Relaxed surfaces of HfRuP (P-62m)

Miller indices refer to the conventional cell with roughly a = 6.4 Å, c = 3.8 Å. A slab's termination, or an adsorbate's site, needn't be the most stable one. Unless it was free, the lattice is the bulk crystal's, which may come from another functional.

A (0001) slab (6 Hf, 6 P and 6 Ru atoms), relaxed in RPBE with the first 9 atoms held:
18
Lattice="6.471 0 0 -3.2355 5.6041 0 0 0 20.7133" pbc="T T F"
P 0 0 6.016
Hf 2.602 0 6.364
Hf -1.301 2.253 6.364
Hf 1.935 3.351 6.364
Ru 4.88 0 8.154
Ru 0.796 1.378 8.154
P 3.236 1.868 8.154
P 0 3.736 8.154
Ru -2.44 4.226 8.154
P 0 0 10.138
Hf 2.759 0 10.127
Hf -1.38 2.39 10.127
Hf 1.856 3.214 10.127
Ru 4.792 0 11.792
Ru 0.839 1.454 11.792
Ru -2.396 4.15 11.792
P 3.236 1.868 12.074
P 0 3.736 12.074

A (0001) slab (6 Hf, 6 P and 6 Ru atoms), relaxed in RPBE with the first 9 atoms held:
18
Lattice="6.471 0 0 -3.2355 5.6041 0 0 0 20.7133" pbc="T T F"
P 3.236 1.868 6.229
P 0 3.736 6.229
Ru 4.796 0 6.479
Ru 0.837 1.45 6.479
Ru -2.398 4.154 6.479
P 0 0 8.154
Hf 2.69 0 8.154
Hf -1.345 2.33 8.154
Hf 1.89 3.274 8.154
P 3.236 1.868 10.06
P 0 3.736 10.06
Ru 4.86 0 10.207
Ru 0.805 1.395 10.207
Ru -2.43 4.209 10.207
Hf 2.639 0 11.908
Hf -1.319 2.285 11.908
Hf 1.916 3.319 11.908
P 0 0 12.251

A (0001) slab with CO added as an adsorbate (1 C, 6 Hf, 1 O, 6 P and 6 Ru atoms), relaxed in RPBE with the first 9 atoms held:
20
Lattice="6.471 0 0 -3.2355 5.6041 0 0 0 20.7133" pbc="T T F"
P 3.236 1.868 6.229
P 0 3.736 6.229
Ru 4.796 0 6.479
Ru 0.837 1.45 6.479
Ru -2.398 4.154 6.479
P 0 0 8.154
Hf 2.69 0 8.154
Hf -1.345 2.33 8.154
Hf 1.89 3.274 8.154
P 0.008 3.731 10.01
P 3.254 1.845 10.085
Ru 0.829 1.397 10.182
Ru -2.38 4.19 10.235
Ru 1.628 5.58 10.163
P 6.428 0.034 12.022
Hf -1.286 2.359 12.012
Hf 1.811 3.32 11.982
Hf -0.575 5.519 12.056
C 0.161 3.67 13.158
O -1.098 3.984 13.589
